Relaxed structures: monolayer SnSe on VN(100)

The learned potential PET-MAD placed the sheet on the contact. DFT then relaxed the sheet and the contact's outer planes.

The sheet on a slab of the contact (N45Se8Sn8V45), relaxed in r2SCAN+rVV10:
106
Lattice="8.3263 0 0 0 9.0005 0 0 0 28.3173" pbc="T T F"
N 1.388 1.5 7.061
N 4.163 1.5 7.061
N 6.939 1.5 7.061
N 1.388 4.5 7.061
N 4.163 4.5 7.061
N 6.939 4.5 7.061
N 1.388 7.5 7.061
N 4.163 7.5 7.061
N 6.939 7.5 7.061
V 0 0 7.318
V 2.775 0 7.318
V 5.551 0 7.318
V 0 3 7.318
V 2.775 3 7.318
V 5.551 3 7.318
V 0 6 7.318
V 2.775 6 7.318
V 5.551 6 7.318
N 0 0 9.215
N 2.775 0 9.215
N 5.551 0 9.215
V 1.388 1.5 9.184
V 4.163 1.5 9.184
V 6.939 1.5 9.184
N 0 3 9.215
N 2.775 3 9.215
N 5.551 3 9.215
V 1.388 4.5 9.184
V 4.163 4.5 9.184
V 6.939 4.5 9.184
N 0 6 9.215
N 2.775 6 9.215
N 5.551 6 9.215
V 1.388 7.5 9.184
V 4.163 7.5 9.184
V 6.939 7.5 9.184
N 1.388 1.5 11.243
N 4.163 1.5 11.243
N 6.939 1.5 11.243
N 1.388 4.5 11.243
N 4.163 4.5 11.243
N 6.939 4.5 11.243
N 1.388 7.5 11.243
N 4.163 7.5 11.243
N 6.939 7.5 11.243
V 0 0 11.255
V 2.775 0 11.255
V 5.551 0 11.255
V 0 3 11.255
V 2.775 3 11.255
V 5.551 3 11.255
V 0 6 11.255
V 2.775 6 11.255
V 5.551 6 11.255
N 0 0 13.279
N 2.775 0 13.279
N 5.551 0 13.279
V 1.388 1.5 13.309
V 4.163 1.5 13.309
V 6.939 1.5 13.309
N 0 3 13.279
N 2.775 3 13.279
N 5.551 3 13.279
V 1.388 4.5 13.309
V 4.163 4.5 13.309
V 6.939 4.5 13.309
N 0 6 13.279
N 2.775 6 13.279
N 5.551 6 13.279
V 1.388 7.5 13.309
V 4.163 7.5 13.309
V 6.939 7.5 13.309
V 2.721 0.118 15.225
V 0.085 2.957 15.21
V 2.768 2.989 15.152
V 5.423 2.955 15.21
V 2.869 5.984 15.198
V 5.552 6.022 15.168
V 0.007 6.104 15.178
V 5.615 8.892 15.177
V 8.252 8.964 15.167
N 1.36 1.493 15.415
N 4.163 1.465 15.399
N 6.915 1.519 15.375
N 1.373 4.522 15.38
N 4.176 4.492 15.416
N 6.949 4.48 15.368
N 1.407 7.511 15.39
N 4.152 7.516 15.403
N 6.941 7.463 15.486
Sn 2.733 4.946 18.238
Sn 2.738 0.194 18.252
Se 0.636 3.021 18.343
Sn 6.887 4.938 18.281
Sn 6.896 0.352 18.363
Se 4.83 2.994 18.356
Se 0.635 7.419 18.616
Se 4.837 7.441 18.638
Se 2.727 0.782 20.869
Se 6.904 0.769 21.039
Se 2.738 5.206 20.962
Sn 4.817 2.647 21.083
Sn 0.65 2.656 21.076
Se 6.894 5.209 21.062
Sn 0.651 7.068 21.296
Sn 4.818 7.069 21.315

The sheet on a slab of the contact (N54Se8Sn8V54), relaxed in r2SCAN+rVV10:
124
Lattice="8.3263 0 0 0 9.0005 0 0 0 30.4744" pbc="T T F"
N 0 0 6.994
N 2.775 0 6.994
N 5.551 0 6.994
N 0 3 6.994
N 2.775 3 6.994
N 5.551 3 6.994
N 0 6 6.994
N 2.775 6 6.994
N 5.551 6 6.994
V 1.388 1.5 7.261
V 4.163 1.5 7.261
V 6.939 1.5 7.261
V 1.388 4.5 7.261
V 4.163 4.5 7.261
V 6.939 4.5 7.261
V 1.388 7.5 7.261
V 4.163 7.5 7.261
V 6.939 7.5 7.261
V 0 0 9.078
V 2.775 0 9.078
V 5.551 0 9.078
V 0 3 9.078
V 2.775 3 9.078
V 5.551 3 9.078
V 0 6 9.078
V 2.775 6 9.078
V 5.551 6 9.078
N 1.388 1.5 9.193
N 4.163 1.5 9.193
N 6.939 1.5 9.193
N 1.388 4.5 9.193
N 4.163 4.5 9.193
N 6.939 4.5 9.193
N 1.388 7.5 9.193
N 4.163 7.5 9.193
N 6.939 7.5 9.193
N 0 0 11.191
N 2.775 0 11.191
N 5.551 0 11.191
N 0 3 11.191
N 2.775 3 11.191
N 5.551 3 11.191
N 0 6 11.191
N 2.775 6 11.191
N 5.551 6 11.191
V 1.388 1.5 11.371
V 4.163 1.5 11.371
V 6.939 1.5 11.371
V 1.388 4.5 11.371
V 4.163 4.5 11.371
V 6.939 4.5 11.371
V 1.388 7.5 11.371
V 4.163 7.5 11.371
V 6.939 7.5 11.371
V 0 0 13.206
V 2.775 0 13.206
V 5.551 0 13.206
V 0 3 13.206
V 2.775 3 13.206
V 5.551 3 13.206
V 0 6 13.206
V 2.775 6 13.206
V 5.551 6 13.206
N 1.388 1.5 13.376
N 4.163 1.5 13.376
N 6.939 1.5 13.376
N 1.388 4.5 13.376
N 4.163 4.5 13.376
N 6.939 4.5 13.376
N 1.388 7.5 13.376
N 4.163 7.5 13.376
N 6.939 7.5 13.376
N 0 0 15.376
N 2.775 0 15.376
N 5.551 0 15.376
N 0 3 15.376
N 2.775 3 15.376
N 5.551 3 15.376
N 0 6 15.376
N 2.775 6 15.376
N 5.551 6 15.376
V 1.388 1.5 15.495
V 4.163 1.5 15.495
V 6.939 1.5 15.495
V 1.388 4.5 15.495
V 4.163 4.5 15.495
V 6.939 4.5 15.495
V 1.388 7.5 15.495
V 4.163 7.5 15.495
V 6.939 7.5 15.495
V 2.676 2.938 17.345
V 0.001 3.05 17.294
V 5.64 2.96 17.347
V 2.806 5.991 17.312
V 5.54 6.023 17.312
V 0.013 6.08 17.329
V 2.822 8.881 17.312
V 5.495 8.899 17.31
V 8.312 0.163 17.357
N 1.398 1.484 17.548
N 4.157 1.489 17.508
N 6.917 1.5 17.547
N 4.168 4.442 17.53
N 1.399 4.534 17.547
N 6.931 4.544 17.544
N 1.379 7.517 17.55
N 4.164 7.443 17.632
N 6.953 7.525 17.553
Sn 8.301 0.182 20.364
Sn 4.13 4.937 20.406
Sn 8.3 4.957 20.363
Sn 4.134 0.362 20.491
Se 2.067 3.01 20.476
Se 6.202 3.022 20.47
Se 2.077 7.441 20.765
Se 6.194 7.435 20.754
Se 8.296 0.783 22.976
Se 8.299 5.212 23.094
Se 4.138 0.777 23.17
Sn 2.054 2.651 23.202
Sn 6.216 2.655 23.198
Se 4.134 5.209 23.186
Sn 2.054 7.071 23.439
Sn 6.216 7.071 23.431
